Relaxed structures from a DFT study of the reaction AlH(CH3)2* → AlH(CH3)* + CH3* on Al-terminated θ-CuAl2(001) precovered with 2.2 acac per nm²

They can include metastable forms and reference structures, such as a clean host or a free molecule. Learned potentials proposed many of the starting structures, and made any amorphous part.

A slab (Al80C20Cu30H28O8), relaxed in rev-vdW-DF2 with the first 60 atoms held:
166
Lattice="13.5152 0 0 0 13.5152 0 0 0 25" pbc="T T F"
Al 2.275 0.068 6
Al 5.474 0.428 6
Al 13.447 2.275 6
Al 3.131 2.635 6
Al 7.681 2.771 6
Al 10.88 3.131 6
Al 5.338 4.978 6
Al 8.537 5.338 6
Al 13.087 5.474 6
Al 2.771 5.834 6
Al 10.744 7.681 6
Al 0.428 8.041 6
Al 4.978 8.177 6
Al 8.177 8.537 6
Al 2.635 10.384 6
Al 5.834 10.744 6
Al 10.384 10.88 6
Al 0.068 11.24 6
Al 8.041 13.087 6
Al 11.24 13.447 6
Cu 0 0 7.218
Cu 9.461 1.352 7.218
Cu 5.406 2.703 7.218
Cu 1.352 4.055 7.218
Cu 10.812 5.406 7.218
Cu 6.758 6.758 7.218
Cu 2.703 8.109 7.218
Cu 12.164 9.461 7.218
Cu 8.109 10.812 7.218
Cu 4.055 12.164 7.218
Al 3.987 0.924 8.435
Al 7.186 1.284 8.435
Al 11.736 1.419 8.435
Al 1.419 1.779 8.435
Al 9.393 3.627 8.435
Al 12.591 3.987 8.435
Al 3.627 4.122 8.435
Al 6.826 4.482 8.435
Al 1.284 6.33 8.435
Al 4.482 6.69 8.435
Al 9.033 6.826 8.435
Al 12.232 7.186 8.435
Al 6.69 9.033 8.435
Al 9.889 9.393 8.435
Al 0.924 9.529 8.435
Al 4.122 9.889 8.435
Al 12.096 11.736 8.435
Al 1.779 12.096 8.435
Al 6.33 12.232 8.435
Al 9.529 12.591 8.435
Cu 0 0 9.653
Cu 9.461 1.352 9.653
Cu 5.406 2.703 9.653
Cu 1.352 4.055 9.653
Cu 10.812 5.406 9.653
Cu 6.758 6.758 9.653
Cu 2.703 8.109 9.653
Cu 12.164 9.461 9.653
Cu 8.109 10.812 9.653
Cu 4.055 12.164 9.653
Al 8.525 5.257 10.704
Al 11.21 13.418 10.742
Al 2.262 0.111 10.766
Al 3.104 2.628 10.765
Al 7.642 2.743 10.844
Al 13.066 5.507 10.822
Al 2.818 5.831 10.815
Al 0.408 8.101 10.833
Al 4.977 8.202 10.816
Al 8.238 8.488 10.828
Al 2.627 10.388 10.835
Al 10.359 10.892 10.79
Al 0.104 11.233 10.837
Al 8.007 13.083 10.806
Al 5.47 0.431 10.852
Al 13.482 2.27 10.931
Al 10.921 3.111 10.854
Al 5.348 4.962 10.895
Al 5.811 10.772 10.901
Al 10.844 7.639 10.989
Cu 6.742 6.702 12.042
Cu 9.431 1.374 12.131
Cu 10.811 5.369 12.125
Cu 2.683 8.149 12.133
Cu 12.154 9.524 12.11
Cu 4.027 12.225 12.068
Cu 5.38 2.715 12.152
Cu 1.298 4.074 12.152
Cu 8.052 10.746 12.207
Cu 0.015 13.507 12.155
Al 1.1 6.434 12.892
Al 3.741 1.004 13.028
Al 11.678 1.35 13.028
Al 9.155 3.7 13.025
Al 3.566 4.167 13.034
Al 6.526 8.963 13.044
Al 11.895 11.813 13.012
Al 7.107 1.092 13.064
Al 8.912 6.6 13.063
Al 9.9 9.361 13.084
Al 1.781 12.078 13.057
Al 4.517 6.965 13.248
Al 3.991 10.033 13.228
Al 9.395 12.621 13.164
Al 12.554 4.184 13.316
Al 6.688 4.543 13.414
Al 6.226 12.1 13.391
Al 1.296 1.87 13.454
Al 0.64 9.193 13.49
Al 12.267 6.946 14.089
O 9.473 7.931 14.233
O 12.25 2.593 14.285
O 4.193 5.454 14.285
O 1.544 10.653 14.264
O 5.503 7.981 14.518
O 12.641 5.184 14.918
C 2.918 10.356 14.94
C 5.446 4.993 15.036
O 13.194 8.524 15.017
O 5.565 11.543 14.986
C 13.51 2.257 15.057
C 10.618 7.533 15.166
H 12.919 0.173 15.33
H 4.609 2.994 15.307
H 2.419 8.26 15.357
H 9.704 5.587 15.577
C 6.061 7.415 15.655
C 3.301 11.588 15.678
C 4.564 12.091 15.705
C 12.3 9.221 15.802
H 13.26 11.143 15.808
H 5.384 0.546 15.886
C 13.196 1.052 15.935
C 0.405 3.414 15.897
C 5.011 3.826 15.909
C 0.027 4.711 15.866
C 6.009 6.085 15.875
C 11.028 8.77 15.879
C 2.734 9.179 15.883
H 7.532 8.929 16.022
C 10.035 6.494 16.114
H 1.101 6.535 16.233
H 2.555 12.04 16.346
H 3.703 8.964 16.355
H 0.573 0.778 16.522
H 5.876 3.433 16.466
C 6.7 8.426 16.549
H 10.32 9.286 16.541
C 12.806 10.43 16.514
C 4.955 13.277 16.534
H 12.372 1.275 16.636
H 4.239 4.14 16.637
H 1.136 3.155 16.668
H 9.175 6.899 16.673
H 2.006 9.391 16.684
H 6.481 5.74 16.801
C 0.543 5.763 16.791
H 10.801 6.175 16.837
H 5.983 9.215 16.827
H 4.099 0.178 17.082
H 11.985 10.923 17.05
H 0.079 10.161 17.236
H 13.228 6.279 17.305
H 5.744 12.997 17.252
H 1.209 5.33 17.548
H 7.094 7.96 17.461
